Relaxed surfaces of VMgSiO4 (Imma)

Miller indices refer to the conventional cell with roughly a = 17.3 Å, b = 5.8 Å, c = 8.1 Å. A slab's termination, or an adsorbate's site, needn't be the most stable one. Unless it was free, the lattice is the bulk crystal's, which may come from another functional.

A (310) slab (24 Mg, 96 O, 24 Si and 24 V atoms, net moment 2 μB), relaxed in r2SCAN+U with the first 73 atoms held:
168
Lattice="8.1574 0 0 4.0787 12.2256 0 0 0 30.8877" pbc="T T F"
O 8.123 0.036 11.5
O 2.084 2.198 11.484
O 4.027 4.129 11.479
O 6.164 6.241 11.544
O 8.038 8.148 11.549
V 10.131 8.236 11.45
O 10.308 10.355 11.535
Si 3.034 3.183 12.424
Si 7.113 7.19 12.523
Si 11.273 11.3 12.473
O 6.229 0.019 13.412
O 3.959 2.226 13.397
O 2.085 4.133 13.403
O 4.044 10.338 13.446
V 4.116 0.073 13.503
V 6.052 2.138 13.497
O 8.192 2.093 13.545
Mg 8.153 4.166 13.505
O 6.065 4.269 13.53
O 4.124 6.191 13.517
O 8.105 6.245 13.468
Mg 10.196 6.208 13.496
O 6.163 8.175 13.463
Mg 4.08 8.265 13.479
V 6.158 10.332 13.488
O 1.952 0.199 13.573
O 10.148 8.284 13.583
O 8.269 10.181 13.585
Si 0.972 1.129 14.514
Si 5.116 5.256 14.468
Si 9.194 9.227 14.56
O 4.19 4.302 15.443
O 6.069 6.199 15.445
V 6.052 0.12 15.531
O 8.192 0.164 15.483
O 1.952 2.058 15.455
V 4.116 2.184 15.526
V 2.079 4.151 15.54
Mg 8.158 6.218 15.55
Mg 6.117 8.275 15.532
O 8.202 8.292 15.511
O 10.144 10.214 15.498
Mg 4.074 10.317 15.523
O 3.959 0.031 15.631
O 6.229 2.239 15.616
O 8.123 4.145 15.582
O 10.241 6.307 15.565
O 4.027 8.238 15.56
O 6.164 10.35 15.625
Si 3.034 7.292 16.506
Si 7.194 3.183 16.555
Si 7.113 11.299 16.604
O 2.084 0.059 17.544
O 8.123 2.221 17.528
O 6.229 4.128 17.493
O 3.959 6.335 17.479
O 10.242 8.242 17.484
O 8.105 10.354 17.549
Mg 8.158 0.148 17.56
V 2.079 2.215 17.569
V 4.116 4.182 17.584
V 6.052 6.247 17.578
O 8.192 6.202 17.626
Mg 8.153 8.275 17.586
O 6.065 8.378 17.611
O 4.124 10.3 17.598
Mg 10.196 10.317 17.577
O 6.069 0.167 17.664
O 4.19 2.064 17.667
O 1.952 4.308 17.654
Si 5.116 9.365 18.549
Si 5.116 1.11 18.642
Si 9.129 5.238 18.595
O 6.356 6.296 7.327
O 3.957 0.061 7.397
Mg 4.04 2.163 7.366
O 2.087 2.265 7.389
V 2.079 4.083 7.412
O 3.894 4.099 7.409
O 4.131 8.07 7.445
O 6.203 10.232 7.418
O 6.137 2.219 7.456
O 8.116 4.133 7.546
O 10.228 6.242 7.492
V 6.214 8.12 7.482
Mg 4.292 9.989 7.526
Mg 5.846 0.33 7.554
V 8.238 6.107 7.554
O 8.094 8.113 7.599
O 11.191 11.269 7.625
Si 7.085 11.318 8.283
Si 7.123 3.123 8.385
Si 3.12 7.153 8.358
Mg 8.072 0.019 9.305
Mg 2.013 2.085 9.34
O 8.076 2.103 9.337
Mg 4.104 4.142 9.348
O 10.344 8.191 9.307
O 8.085 10.384 9.301
O 6.075 12.216 9.266
O 6.192 4.108 9.391
O 4.062 6.236 9.383
V 6.175 6.213 9.389
V 10.254 10.355 9.387
O 4.103 2.073 9.519
O 1.961 4.223 9.515
O 6.109 8.31 9.533
V 8.265 8.33 9.485
O 6.018 0.207 9.586
O 8.284 6.195 9.571
O 4.186 10.148 9.581
Si 5.074 1.179 10.474
Si 9.199 5.137 10.505
Si 5.098 9.203 10.51
V 2.051 0.046 11.435
O 4.158 0.154 11.414
O 6.057 2.118 11.421
Mg 8.15 2.103 11.422
Mg 6.108 4.161 11.444
O 8.196 4.206 11.432
O 10.141 6.133 11.44
Mg 4.07 6.177 11.441
O 4.133 8.244 11.448
O 6.104 10.143 11.413
V 8.222 10.274 11.415
O 8.19 4.263 19.544
O 4.193 8.409 19.535
O 6.068 10.301 19.544
Mg 2.034 0.148 19.593
O 8.108 0.126 19.643
O 4.114 0.172 19.571
O 6.067 2.103 19.56
Mg 8.144 2.2 19.577
V 6.06 4.225 19.609
O 10.108 6.161 19.56
V 4.112 6.288 19.615
V 10.238 8.257 19.638
Mg 8.157 10.327 19.628
O 10.233 10.402 19.644
O 2.07 2.219 19.707
O 3.963 4.139 19.713
O 6.222 6.346 19.698
O 8.129 8.263 19.669
Si 11.183 11.395 20.601
Si 3.03 3.175 20.699
Si 7.195 7.292 20.659
O 6.156 0.133 21.538
O 3.967 10.45 21.548
Mg 4.126 0.222 21.604
Mg 6.041 2.139 21.601
O 4.017 2.222 21.607
O 2.075 4.142 21.618
Mg 8.237 4.307 21.584
O 8.13 6.313 21.576
O 6.241 8.228 21.593
V 4.174 8.366 21.636
O 1.984 0.22 21.683
O 8.143 2.191 21.67
V 10.196 6.264 21.656
V 6.008 10.276 21.665
O 8.166 10.388 21.718
O 6.145 4.209 21.758
O 4.21 6.17 21.755
O 10.125 8.431 21.772
Si 0.903 1.128 22.516
Si 5.197 5.219 22.72
Si 9.116 9.397 22.703
O 0.775 1.005 24.024

A (100) slab (24 Mg, 96 O, 24 Si and 24 V atoms), relaxed in r2SCAN+U:
168
Lattice="8.1574 0 0 0 11.5829 0 0 0 31.8033" pbc="T T F"
Mg 7.246 3.349 7.021
Mg 0.915 8.27 7.008
O 7.674 1.529 7.192
O 0.504 4.476 7.192
O 7.666 7.141 7.209
O 0.504 10.094 7.168
Si 6.958 1.347 8.588
O 5.995 2.813 8.577
Si 1.276 4.443 8.569
Si 6.888 7.172 8.583
O 2.158 8.799 8.573
Si 1.208 10.272 8.57
O 5.945 0.084 8.701
O 2.252 3.118 8.699
O 2.238 5.791 8.66
O 5.937 5.815 8.664
O 5.899 8.49 8.7
O 2.231 11.525 8.698
Mg 4.09 0.025 9.088
Mg 4.105 2.934 9.062
Mg 4.089 5.818 9.12
Mg 4.046 8.695 9.064
O 7.959 1.443 9.926
O 0.216 4.398 9.902
O 7.944 7.241 9.918
O 0.199 10.197 9.905
V 1.932 1.519 10.059
V 6.234 4.328 10.114
V 1.908 7.268 10.099
V 6.216 10.079 10.072
O 4.095 1.494 10.346
O 4.079 10.139 10.348
O 4.119 4.36 10.382
O 4.05 7.272 10.384
V 0.044 2.945 11.483
V 0.044 5.808 11.546
V 0.022 8.73 11.481
V 0.037 0.012 11.552
O 6.042 0.133 11.573
O 6.064 2.799 11.596
O 2.143 3.038 11.597
O 2.148 5.707 11.592
O 6.043 5.938 11.581
O 6.045 8.596 11.608
O 2.122 8.836 11.583
O 2.145 11.511 11.58
Si 5.099 1.47 11.666
Si 3.095 4.369 11.678
Si 5.085 7.268 11.677
Si 3.08 10.167 11.666
V 1.978 1.477 13.012
O 4.142 1.477 13.009
O 4.036 4.373 13.028
V 6.173 4.393 12.994
V 1.975 7.27 13.017
O 4.135 7.268 13.026
O 4.025 10.164 13.012
V 6.166 10.185 12.995
O 8.035 1.484 13.123
O 0.131 4.363 13.129
O 8.032 7.276 13.121
O 0.125 10.152 13.132
Mg 4.08 0.032 14.483
O 6.173 0.127 14.497
Si 7.126 1.488 14.502
O 6.174 2.85 14.496
Mg 4.086 2.924 14.485
O 1.993 3.012 14.501
Si 1.039 4.37 14.509
O 1.989 5.733 14.499
Mg 4.082 5.823 14.492
O 6.174 5.916 14.496
Si 7.124 7.28 14.501
O 6.171 8.641 14.498
Mg 4.084 8.719 14.485
O 1.991 8.804 14.502
Si 1.036 10.163 14.51
O 1.988 11.524 14.497
O 8.117 1.483 15.84
O 0.045 4.376 15.841
O 8.118 7.276 15.837
O 0.045 10.169 15.845
Mg 2.043 1.477 15.906
Mg 6.123 4.379 15.897
Mg 2.044 7.27 15.907
Mg 6.122 10.172 15.898
O 4.124 1.48 15.959
O 4.039 4.373 15.967
O 4.124 7.273 15.963
O 4.039 10.166 15.964
Mg 0.002 0.035 17.321
O 6.067 0.125 17.307
Si 5.115 1.487 17.294
O 6.07 2.845 17.302
Mg 0.006 2.931 17.319
O 2.092 3.009 17.306
Si 3.045 4.369 17.302
O 2.096 5.734 17.307
Mg 0.003 5.826 17.312
O 6.068 5.916 17.305
Si 5.118 7.279 17.295
O 6.072 8.638 17.303
Mg 0.008 8.725 17.319
O 2.095 8.8 17.308
Si 3.047 10.161 17.302
O 2.095 11.523 17.307
O 4.204 1.498 18.672
O 3.953 4.373 18.683
O 4.21 7.286 18.675
O 3.957 10.165 18.681
V 2.087 1.464 18.809
O 8.104 1.485 18.792
O 0.056 4.382 18.778
V 6.053 4.379 18.787
V 2.094 7.256 18.81
O 8.115 7.276 18.776
O 0.063 10.173 18.795
V 6.057 10.172 18.792
Si 7.158 1.482 20.138
Si 1.006 4.382 20.127
Si 7.174 7.281 20.126
Si 1.02 10.179 20.138
O 6.224 0.138 20.224
O 6.201 2.813 20.221
O 1.966 3.053 20.196
O 1.964 5.711 20.223
O 6.227 5.943 20.212
O 6.221 8.611 20.207
O 1.985 8.851 20.208
O 1.963 11.516 20.231
V 4.116 0.055 20.252
V 4.1 2.92 20.323
V 4.123 5.841 20.257
V 4.123 8.705 20.321
O 8.128 4.377 21.42
O 0.04 7.29 21.422
O 0 1.511 21.456
O 0.016 10.155 21.458
V 2.137 1.57 21.732
V 5.986 4.382 21.705
V 2.155 7.322 21.69
V 6.011 10.13 21.745
O 4.278 1.453 21.899
O 3.865 4.408 21.886
O 4.294 7.252 21.902
O 3.88 10.206 21.878
Mg 0.011 0.042 22.716
Mg 8.125 2.954 22.74
Mg 0.01 5.832 22.684
Mg 0.026 8.716 22.742
O 6.31 0.124 23.106
O 1.821 3.159 23.104
O 1.859 5.834 23.14
O 6.316 5.858 23.144
O 6.33 8.531 23.105
O 1.866 11.566 23.103
Si 5.286 1.377 23.234
O 6.236 2.851 23.23
Si 2.809 4.477 23.221
Si 5.355 7.206 23.235
O 1.916 8.836 23.227
Si 2.879 10.303 23.216
O 4.584 1.555 24.636
O 3.587 4.509 24.595
O 4.582 7.173 24.612
O 3.596 10.12 24.611
Mg 4.994 3.38 24.796
Mg 3.167 8.3 24.783

A (310) slab (24 Mg, 96 O, 24 Si and 24 V atoms, net moment 0.1 μB), relaxed in r2SCAN+U with the first 81 atoms held:
168
Lattice="8.1574 0 0 4.0787 12.2256 0 0 0 30.9836" pbc="T T F"
O 6.229 0.019 12.349
O 3.959 2.226 12.334
O 2.085 4.133 12.34
V 4.116 0.073 12.44
V 6.052 2.138 12.434
Mg 8.153 4.166 12.442
O 8.105 6.245 12.405
Mg 10.196 6.208 12.433
O 6.163 8.175 12.4
Mg 4.08 8.265 12.416
O 4.044 10.338 12.383
V 6.158 10.332 12.425
O 1.952 0.199 12.51
O 8.192 2.093 12.482
O 6.065 4.269 12.467
O 4.124 6.191 12.454
O 10.148 8.284 12.52
O 8.269 10.181 12.523
Si 5.116 5.256 13.405
Si 0.972 1.129 13.451
Si 9.194 9.227 13.497
O 8.192 0.164 14.421
O 1.952 2.058 14.392
O 4.19 4.302 14.38
O 6.069 6.199 14.382
O 8.202 8.292 14.449
O 10.144 10.214 14.435
V 6.052 0.12 14.469
V 4.116 2.184 14.463
O 8.123 4.145 14.519
V 2.079 4.151 14.477
Mg 8.158 6.218 14.487
O 10.241 6.307 14.502
O 4.027 8.238 14.497
Mg 6.117 8.275 14.469
Mg 4.074 10.317 14.461
O 3.959 0.031 14.568
O 6.229 2.239 14.553
O 6.164 10.35 14.562
Si 3.034 7.292 15.443
Si 7.194 3.183 15.492
Si 7.113 11.299 15.541
O 6.229 4.128 16.43
O 3.959 6.335 16.416
O 10.242 8.242 16.422
O 2.084 0.059 16.482
Mg 8.158 0.148 16.497
V 2.079 2.215 16.506
O 8.123 2.221 16.465
V 4.116 4.182 16.521
V 6.052 6.247 16.515
Mg 8.153 8.275 16.523
O 6.065 8.378 16.548
O 4.124 10.3 16.535
Mg 10.196 10.317 16.514
O 8.105 10.354 16.486
O 6.069 0.167 16.601
O 4.19 2.064 16.604
O 1.952 4.308 16.591
O 8.192 6.202 16.563
Si 9.129 5.238 17.532
Si 5.116 9.365 17.486
Si 5.116 1.11 17.579
O 4.124 0.175 18.53
O 6.065 2.097 18.517
Mg 8.153 2.2 18.542
V 6.052 4.229 18.55
O 8.192 4.273 18.502
O 10.109 6.167 18.474
V 4.116 6.293 18.544
O 4.19 8.411 18.461
O 6.069 10.308 18.463
O 8.105 0.122 18.579
Mg 2.038 0.158 18.55
O 2.085 2.234 18.643
O 3.959 4.14 18.649
O 6.229 6.348 18.634
O 8.123 8.254 18.6
V 10.237 8.26 18.559
Mg 8.158 10.327 18.568
O 10.241 10.416 18.583
Si 3.088 7.206 7.307
Si 7.153 11.275 7.303
O 4.038 6.313 8.32
O 10.242 8.176 8.257
O 8.109 10.277 8.269
O 6.26 12.166 8.339
Mg 8.118 0.03 8.37
O 6.052 0.122 8.439
O 8.418 1.86 8.354
O 4.129 2.109 8.406
Mg 2.094 2.169 8.376
Mg 3.987 4.121 8.412
O 5.877 4.491 8.37
V 6.225 6.221 8.429
V 8.11 8.169 8.381
O 4.121 10.207 8.446
V 10.206 10.321 8.419
O 2.012 4.241 8.468
O 8.193 6.113 8.488
O 6.021 8.274 8.452
Si 5.136 1.181 9.289
Si 9.17 5.123 9.392
Si 5.058 9.239 9.369
Mg 8.168 2.132 10.229
O 4.197 0.205 10.328
O 6.081 2.111 10.311
Mg 6.105 4.154 10.329
O 6.059 10.172 10.328
V 2.108 0.057 10.413
O 8.182 4.202 10.365
Mg 4.053 6.201 10.383
O 10.114 6.159 10.358
O 4.097 8.29 10.361
V 10.131 8.255 10.371
V 8.2 10.314 10.388
O 0.018 0.003 10.487
O 2.116 2.175 10.47
O 4.012 4.155 10.473
O 6.156 6.288 10.479
O 8.048 8.169 10.484
O 10.305 10.355 10.483
Si 3.031 3.186 11.368
Si 11.292 11.307 11.413
Si 7.123 7.201 11.463
Si 11.193 11.401 19.515
Si 3.031 3.185 19.616
Si 7.226 7.266 19.552
O 6.161 0.092 20.512
O 4.023 2.224 20.507
O 2.116 4.188 20.522
O 8.16 6.361 20.511
O 6.202 8.216 20.465
O 3.959 10.412 20.492
O 1.945 0.156 20.631
Mg 4.007 0.173 20.613
O 8.196 2.136 20.623
Mg 6.116 2.23 20.614
V 10.253 6.314 20.589
V 4.091 8.262 20.572
V 6.042 10.291 20.649
O 8.155 10.311 20.638
O 6.092 4.274 20.683
O 4.201 6.161 20.672
O 10.114 8.435 20.665
Mg 8.177 4.223 20.773
Si 1.014 1.203 21.608
Si 9.123 9.378 21.632
Si 5.138 5.189 21.703
V 6.111 8.268 22.445
V 5.992 0.247 22.537
O 8.173 0.169 22.48
O 2.014 2.1 22.508
O 8.159 8.397 22.521
O 10.161 10.32 22.519
V 4.021 10.482 22.524
O 4.246 0.189 22.586
O 6.043 1.983 22.591
Mg 4.02 2.22 22.574
Mg 2.102 4.166 22.609
O 4.145 4.252 22.594
O 8.431 4.514 22.645
O 6.053 6.276 22.563
Mg 8.149 6.345 22.637
O 2.175 6.448 22.679
O 4.008 8.346 22.657
O 5.841 10.149 22.678
Si 3.083 7.357 23.678

A (101) slab (24 Mg, 96 O, 24 Si and 24 V atoms), relaxed in r2SCAN+U with the first 66 atoms held:
168
Lattice="9.9662 0 0 -3.3808 11.0785 0 0 0 28.7499" pbc="T T F"
O 5.817 1.671 11.514
O 0.137 4.574 11.526
O 4.917 4.608 11.518
O 4.126 7.21 11.514
O -1.553 10.114 11.526
O 3.226 10.147 11.518
O 0.892 1.797 11.741
O -0.798 7.336 11.741
V 6.652 3.531 12.135
V 4.961 9.07 12.135
O 2.446 5.277 12.744
O 0.756 10.816 12.744
O 3.257 2.501 12.835
O 1.567 8.04 12.835
O 8.274 2.39 12.908
O 7.362 5.382 12.908
O 6.584 7.929 12.908
O 5.672 10.921 12.908
Si 1.696 2.031 13.16
Si 0.005 7.571 13.16
Mg 4.983 1.511 13.425
V -0.836 4.285 13.362
Mg 4.14 4.28 13.432
Mg 3.292 7.05 13.425
V -2.527 9.824 13.362
Mg 2.449 9.819 13.432
Si 8.269 0.996 13.78
Si 6.578 6.535 13.78
O 6.705 0.522 14.034
O 1.679 0.603 14.006
O 0.884 3.203 14.01
O -0.012 6.142 14.006
O 5.014 6.061 14.034
O -0.806 8.743 14.01
O 5.833 3.279 14.097
O 4.143 8.818 14.097
Mg 1.628 5.034 14.653
Mg -0.062 10.574 14.653
O 9.072 1.238 15.205
O 7.382 6.777 15.205
O 4.058 1.329 15.293
O 3.264 3.935 15.292
O 8.197 4.002 15.267
O 2.368 6.868 15.293
O 1.574 9.475 15.292
O 6.506 9.542 15.267
Si 6.631 3.524 15.529
Si 4.941 9.063 15.529
Mg 0.803 0.241 15.87
V 5.803 0.273 15.931
Mg -0.049 3.01 15.872
Mg -0.887 5.78 15.87
V 4.113 5.812 15.931
Mg -1.739 8.549 15.872
Si 3.249 2.507 16.14
Si 1.559 8.046 16.14
O 6.627 2.139 16.42
O 5.834 4.663 16.41
O 4.937 7.679 16.42
O 4.143 10.202 16.41
O 1.689 2.026 16.464
O 0.798 4.778 16.549
O -0.002 7.565 16.464
O -0.892 10.317 16.549
V 8.243 0.959 17.13
V 6.553 6.498 17.13
Mg 6.746 0.54 7.372
Mg 5.056 6.08 7.372
O 7.377 2.33 7.901
O 6.574 4.951 7.911
O 5.687 7.869 7.901
O 4.883 10.491 7.911
O 1.582 5.017 7.993
O -0.108 10.556 7.993
O 2.554 2.277 8.211
Si 0.055 4.577 8.208
O 0.864 7.816 8.211
Si -1.636 10.116 8.208
Mg 4.103 1.191 8.513
V 9.096 1.269 8.488
Mg 3.229 4.055 8.509
Mg 2.413 6.731 8.513
V 7.406 6.808 8.488
Mg 1.539 9.594 8.509
Si 6.602 3.523 8.707
Si 4.911 9.063 8.707
O 5.032 3.042 8.999
O 3.341 8.581 8.999
O 0.872 0.188 9.065
O 0.004 3.114 9.07
O -0.819 5.727 9.065
O -1.687 8.653 9.07
O 5.812 0.254 9.215
O 4.121 5.793 9.215
V 1.604 2.028 9.733
V -0.087 7.567 9.733
O 7.402 3.746 10.175
O 5.712 9.285 10.175
O 8.152 0.945 10.363
O 6.461 6.485 10.363
O 3.308 0.946 10.461
O 2.443 3.855 10.45
O 1.617 6.485 10.461
O 0.753 9.394 10.45
Si 6.585 0.482 10.651
Si 4.894 6.021 10.651
Mg 4.147 2.777 10.914
Mg 2.456 8.316 10.914
V 9.957 0.001 11.005
V 9.107 2.725 10.974
V 8.267 5.54 11.005
V 7.417 8.264 10.974
Si 1.69 5.056 11.292
Si -0.001 10.596 11.292
O 4.038 2.743 17.598
O 2.348 8.283 17.598
O 9.07 2.825 17.754
O 8.271 5.443 17.754
O 3.134 5.477 17.768
O 7.38 8.364 17.754
O 1.444 11.016 17.768
O 6.581 10.983 17.754
Si 1.567 5.006 17.996
Si -0.123 10.546 17.996
Mg 0.79 1.746 18.352
V 5.769 1.73 18.356
V 4.942 4.541 18.394
Mg -0.9 7.285 18.352
V 4.079 7.269 18.356
V 3.252 10.08 18.394
Si 8.335 4.032 18.63
Si 6.644 9.571 18.63
O 2.509 0.677 18.832
O 1.64 3.578 18.828
O 0.819 6.216 18.832
O -0.051 9.118 18.828
O 6.752 3.557 18.949
O 5.062 9.096 18.949
O 7.503 0.784 19.086
O 5.812 6.324 19.086
V 3.305 2.496 19.612
V 1.615 8.035 19.612
O -0.845 4.282 20.013
O -2.535 9.821 20.013
O -0.123 1.489 20.269
O 4.934 1.482 20.299
O -1.814 7.028 20.269
O 3.244 7.021 20.299
O 4.093 4.317 20.354
O 2.403 9.857 20.354
Si 8.281 1.025 20.547
Si 6.591 6.564 20.547
Mg 1.617 0.433 20.725
Mg 0.745 3.329 20.724
Mg -0.074 5.973 20.725
Mg -0.945 8.868 20.724
V 6.123 3.403 20.876
V 4.433 8.942 20.876
O 2.288 2.222 21.081
Si 3.152 5.507 21.138
O 0.598 7.762 21.081
Si 1.461 11.046 21.138
O 7.463 2.188 21.343
O 1.611 5.044 21.312
O 6.578 5.143 21.348
O 5.772 7.727 21.343
O -0.08 10.583 21.312
O 4.888 10.682 21.348

A (110) slab (12 Mg, 48 O, 12 Si and 12 V atoms, net moment 2 μB), relaxed in r2SCAN+U with the first 31 atoms held:
84
Lattice="8.1574 0 0 -4.0787 9.0933 0 0 0 25.159" pbc="T T F"
O 4.19 8.269 10.538
O 2.085 3.53 10.56
Si 1.037 0.471 10.965
O -1.928 6.351 11.285
O 0.045 1.737 11.385
O 4.027 1.804 11.411
Mg 6.117 1.763 11.391
V 4.116 6.294 11.374
O 1.952 6.286 11.518
Si 3.034 3.07 11.844
O 1.991 0.009 12.242
O 3.959 4.365 12.274
V 6.052 4.493 12.31
O 0.034 4.556 12.329
Mg 0.001 9.017 12.305
O 2.084 9.043 12.392
Si 0.972 5.851 12.767
O 2.084 2.659 13.142
Mg 0.001 2.685 13.229
O 0.034 7.146 13.206
V -2.105 7.209 13.224
O 6.069 2.6 13.292
O 3.959 7.337 13.26
Si 3.034 8.633 13.691
O 1.952 5.416 14.016
O -0.052 0.805 14.123
Mg 2.038 0.846 14.144
O 4.124 0.872 14.149
O -1.928 5.351 14.249
V 4.116 5.408 14.16
Si 5.116 2.138 14.57
Si 0.924 7.573 7.297
O 0.02 8.851 7.734
O -0.001 0.047 7.775
O 5.984 4.419 7.824
Mg -0.284 4.509 7.821
V -2.06 8.892 7.829
O 1.687 4.482 7.971
Si 7.192 1.3 8.236
O 2.035 7.253 8.527
O -0.006 2.598 8.617
Mg 2.096 2.736 8.742
O 4.064 2.735 8.718
V 4.183 7.265 8.702
O -1.913 7.181 8.794
Si 5.074 3.967 9.043
Mg 4.142 0.897 9.439
O 6.206 0.879 9.524
O 4.082 5.297 9.491
V 2.049 5.398 9.514
O 1.986 0.857 9.637
O -0.02 5.517 9.632
Si -0.956 6.809 10.052
O 6.044 3.596 10.393
Mg -0.022 3.597 10.474
O -0.015 8.097 10.466
V 2.085 8.11 10.456
O 2.078 8.118 14.908
O 4.156 3.45 14.988
V 2.104 3.677 15.02
O 0.049 3.634 15.086
O -2.056 8.12 15.113
Mg 0.064 8.196 15.127
Si -0.923 4.92 15.537
O 6.061 1.804 15.837
Mg -0.095 1.56 15.987
O 1.975 1.879 15.959
O -0.048 6.247 15.976
O 4.158 6.441 15.977
V 2.039 6.493 16.158
Si -2.972 7.678 16.454
O 2.233 4.72 16.662
O -1.82 4.379 16.788
V 4.201 4.539 16.828
O -3.928 8.926 16.854
O 3.805 0.087 16.95
Si 2.92 1.403 17.29
V 5.852 2.636 17.605
O 3.923 2.647 17.702
O -2.174 7.149 17.724
Mg -0.29 7.337 17.737
O 1.679 7.33 17.815
Mg 2.777 8.849 18.089
O 6.808 1.588 18.612
